Relaxed structures: Pm-3m Ti3AlC(110) on Pnnm RuAs2(010)

4 cells of Ti3AlC(110) on 6 of RuAs2(010), with [1-10] along [001]; the film is strained by +1.6% and −2.2% in the plane and +0.3% along its normal. The learned potential PET-MAD placed the film on the substrate, for up to three pairs of terminations. DFT then relaxed up to 6 Å on each side of the interface, with the rest of the substrate held and the rest of the film rigid, and the same atoms of each slab alone.

The interface (16 Al, 96 As, 16 C, 48 Ru and 48 Ti atoms), relaxed in r2SCAN+rVV10:
224
Lattice="5.9833 0 0 0 16.2823 0 0 0 50.4" pbc="T T F"
As 0.002 4.524 7.697
As 2.994 4.524 7.697
As 0.002 9.951 7.697
As 2.994 9.951 7.697
As 0.002 15.379 7.697
As 2.994 15.379 7.697
Ru 1.497 2.789 8.64
Ru 4.488 2.789 8.64
Ru 1.497 8.216 8.64
Ru 4.488 8.216 8.64
Ru 1.497 13.643 8.64
Ru 4.488 13.643 8.64
As 0.007 0.959 9.353
As 2.999 0.959 9.353
As 0.007 6.386 9.353
As 2.999 6.386 9.353
As 0.007 11.814 9.353
As 2.999 11.814 9.353
As 1.502 3.649 10.822
As 4.494 3.649 10.822
As 1.502 9.077 10.822
As 4.494 9.077 10.822
As 1.502 14.504 10.822
As 4.494 14.504 10.822
Ru 0.006 0.01 11.635
Ru 2.998 0.01 11.635
Ru 0.006 5.437 11.635
Ru 2.998 5.437 11.635
Ru 0.006 10.864 11.635
Ru 2.998 10.864 11.635
As 1.502 1.773 12.464
As 4.494 1.773 12.464
As 1.502 7.2 12.464
As 4.494 7.2 12.464
As 1.502 12.628 12.464
As 4.494 12.628 12.464
As 0 4.502 13.894
As 2.992 4.502 13.894
As 0 9.93 13.894
As 2.992 9.93 13.894
As 0 15.357 13.894
As 2.992 15.357 13.894
Ru 1.496 2.714 14.721
Ru 4.487 2.714 14.721
Ru 1.496 8.141 14.721
Ru 4.487 8.141 14.721
Ru 1.496 13.569 14.721
Ru 4.487 13.569 14.721
As 0 0.925 15.548
As 2.992 0.925 15.548
As 0 6.353 15.548
As 2.992 6.353 15.548
As 0 11.78 15.548
As 2.992 11.78 15.548
As 1.496 3.639 16.991
As 4.487 3.639 16.991
As 1.496 9.066 16.991
As 4.487 9.066 16.991
As 1.496 14.494 16.991
As 4.487 14.494 16.991
Ru 0 0 17.818
Ru 2.992 0 17.818
Ru 0 5.427 17.818
Ru 2.992 5.427 17.818
Ru 0 10.855 17.818
Ru 2.992 10.855 17.818
As 1.496 1.789 18.645
As 4.487 1.789 18.645
As 1.496 7.216 18.645
As 4.487 7.216 18.645
As 1.496 12.643 18.645
As 4.487 12.643 18.645
As 0 4.502 20.087
As 2.992 4.502 20.087
As 0 9.93 20.087
As 2.992 9.93 20.087
As 0 15.357 20.087
As 2.992 15.357 20.087
Ru 1.496 2.714 20.914
Ru 4.487 2.714 20.914
Ru 1.496 8.141 20.914
Ru 4.487 8.141 20.914
Ru 1.496 13.569 20.914
Ru 4.487 13.569 20.914
As 0 0.925 21.741
As 2.992 0.925 21.741
As 0 6.353 21.741
As 2.992 6.353 21.741
As 0 11.78 21.741
As 2.992 11.78 21.741
As 1.496 3.639 23.184
As 4.487 3.639 23.184
As 1.496 9.066 23.184
As 4.487 9.066 23.184
As 1.496 14.494 23.184
As 4.487 14.494 23.184
Ru 0 0 24.011
Ru 2.992 0 24.011
Ru 0 5.427 24.011
Ru 2.992 5.427 24.011
Ru 0 10.855 24.011
Ru 2.992 10.855 24.011
As 1.496 1.789 24.837
As 4.487 1.789 24.837
As 1.496 7.216 24.837
As 4.487 7.216 24.837
As 1.496 12.643 24.837
As 4.487 12.643 24.837
As 3.018 4.497 26.28
As 5.955 4.481 26.254
As 0.01 9.914 26.265
As 2.998 9.905 26.251
As 2.992 15.356 26.275
As 5.978 15.355 26.282
Ru 1.494 2.734 27.044
Ru 4.487 2.671 27.125
Ru 1.506 8.111 27.115
Ru 4.503 8.13 27.115
Ru 1.497 13.584 27.102
Ru 4.483 13.574 27.129
As 2.965 0.911 27.929
As 5.969 0.908 27.945
As 5.977 6.32 27.913
As 0.013 11.798 27.889
As 2.986 11.775 27.861
As 3.017 6.348 27.98
As 1.529 3.838 29.177
As 1.492 9.131 29.299
As 4.539 9.145 29.349
As 1.475 14.576 29.383
As 4.509 3.534 29.479
As 4.452 14.572 29.466
Ru 2.99 10.838 30.105
Ru 0.077 10.909 30.132
Ru 3.084 5.347 30.212
Ru 5.976 5.367 30.198
Ru 2.918 0.016 30.254
Ru 0.002 16.227 30.36
As 1.368 1.924 30.518
As 1.575 12.528 31.044
As 0.052 7.589 31.128
As 4.447 12.269 31.326
As 2.955 7.477 31.487
Ti 5.39 3.06 31.847
Ti 1.601 9.602 31.977
As 4.267 0.774 32.139
Ti 4.616 9.575 32.086
Ti 1.509 5.349 32.235
Ti 4.6 14.516 32.203
Ti 1.589 14.713 32.168
Ti 4.672 5.882 32.58
Ti 2.089 1.985 32.792
Ti 0.186 12.123 33.243
C 0.216 10.065 33.607
C 0.179 14.17 33.679
C 0.317 2.012 33.804
Ti 0.297 7.998 33.759
Al 3.214 12.139 33.795
Ti 0.164 16.254 33.775
C 0.315 5.971 33.897
Al 3.321 4.019 34.027
Al 3.299 7.999 34.004
Al 3.055 16.09 34.149
Ti 0.262 3.965 34.193
Ti 1.788 10.133 35.114
Ti 4.641 1.868 35.187
Ti 4.774 10.138 35.192
Ti 1.68 14.039 35.219
Ti 4.723 14.064 35.236
Ti 1.828 6.024 35.325
Ti 4.815 6.076 35.414
Ti 1.682 1.893 35.466
C 3.252 10.075 36.703
Al 0.256 12.081 36.73
C 3.219 14.128 36.733
Al 0.239 16.138 36.746
C 3.286 1.924 36.801
Ti 3.276 3.966 36.825
C 3.267 6.005 36.821
Al 0.291 8.092 36.75
Ti 3.281 8.056 36.843
Ti 3.254 12.099 36.803
Al 0.271 3.972 36.875
Ti 3.251 16.154 36.874
Ti 4.758 1.928 38.248
Ti 4.758 5.998 38.248
Ti 4.758 10.069 38.248
Ti 4.758 14.139 38.248
Ti 1.766 1.929 38.251
Ti 1.766 6 38.251
Ti 1.766 10.07 38.251
Ti 1.766 14.141 38.251
C 0.27 1.93 39.714
Ti 0.271 3.964 39.65
Al 3.261 3.966 39.74
C 0.27 6 39.714
Ti 0.271 8.035 39.65
Al 3.261 8.037 39.74
C 0.27 10.071 39.714
Ti 0.271 12.106 39.65
Al 3.261 12.108 39.74
C 0.27 14.141 39.714
Ti 0.271 16.176 39.65
Al 3.261 16.178 39.74
Ti 1.725 1.928 41.247
Ti 4.799 1.926 41.248
Ti 1.725 5.998 41.247
Ti 4.799 5.997 41.248
Ti 1.725 10.069 41.247
Ti 4.799 10.068 41.248
Ti 1.725 14.14 41.247
Ti 4.799 14.138 41.248
Al 0.27 3.964 42.458
Al 0.27 8.034 42.458
Al 0.27 12.105 42.458
Al 0.27 16.176 42.458
C 3.261 1.933 42.559
C 3.261 6.004 42.559
C 3.261 10.075 42.559
C 3.261 14.145 42.559
Ti 3.263 3.969 42.784
Ti 3.263 8.04 42.784
Ti 3.263 12.11 42.784
Ti 3.263 16.181 42.784

The strained slab of Pm-3m Ti3AlC(110) alone (16 Al, 16 C and 48 Ti atoms), relaxed in r2SCAN+rVV10:
80
Lattice="5.9833 0 0 0 16.2823 0 0 0 24" pbc="T T F"
Ti 1.762 2.292 6.864
Ti 4.68 2.295 6.86
Ti 1.762 5.758 6.863
Ti 4.68 5.759 6.861
Ti 1.757 10.435 6.862
Ti 4.676 10.43 6.863
Ti 1.764 13.905 6.865
Ti 4.683 13.899 6.86
Al 3.219 8.096 7.975
Al 3.22 16.238 7.974
Ti 0.227 8.095 8.136
Ti 0.229 16.237 8.136
C 0.227 1.987 8.153
C 0.227 6.063 8.154
C 0.227 10.128 8.154
C 0.228 14.205 8.154
Ti 0.23 4.026 8.447
Al 3.22 4.025 8.391
Ti 0.229 12.167 8.447
Al 3.22 12.166 8.389
Ti 1.72 1.917 9.674
Ti 4.715 1.917 9.671
Ti 1.721 6.134 9.673
Ti 4.716 6.133 9.672
Ti 1.722 10.059 9.672
Ti 4.717 10.058 9.673
Ti 1.72 14.276 9.675
Ti 4.714 14.274 9.67
Al 0.228 8.096 11.135
Al 0.226 16.237 11.135
C 3.219 1.994 11.156
Al 0.227 4.026 11.181
Ti 3.219 4.026 11.198
C 3.219 6.058 11.156
Ti 3.22 8.096 11.212
C 3.219 10.135 11.156
Al 0.228 12.167 11.181
Ti 3.219 12.167 11.197
C 3.219 14.199 11.156
Ti 3.218 16.237 11.212
Ti 1.724 1.991 12.633
Ti 4.716 1.989 12.63
Ti 1.724 6.061 12.633
Ti 4.716 6.06 12.63
Ti 1.724 10.132 12.633
Ti 4.716 10.13 12.63
Ti 1.724 14.202 12.633
Ti 4.716 14.201 12.63
Ti 0.228 4.026 14.032
Ti 0.228 8.097 14.032
Ti 0.228 12.167 14.032
Ti 0.228 16.238 14.032
C 0.227 1.991 14.095
Al 3.219 4.028 14.122
C 0.227 6.062 14.095
Al 3.219 8.099 14.122
C 0.227 10.132 14.095
Al 3.219 12.169 14.122
C 0.227 14.203 14.095
Al 3.219 16.24 14.122
Ti 1.683 1.99 15.629
Ti 4.756 1.988 15.63
Ti 1.683 6.06 15.629
Ti 4.756 6.059 15.63
Ti 1.683 10.131 15.629
Ti 4.756 10.129 15.63
Ti 1.683 14.201 15.629
Ti 4.756 14.2 15.63
Al 0.227 4.026 16.839
Al 0.227 8.096 16.839
Al 0.227 12.167 16.839
Al 0.227 16.237 16.839
C 3.219 1.995 16.94
C 3.219 6.066 16.94
C 3.219 10.136 16.94
C 3.219 14.207 16.94
Ti 3.22 4.031 17.165
Ti 3.22 8.101 17.165
Ti 3.22 12.172 17.165
Ti 3.22 16.242 17.165
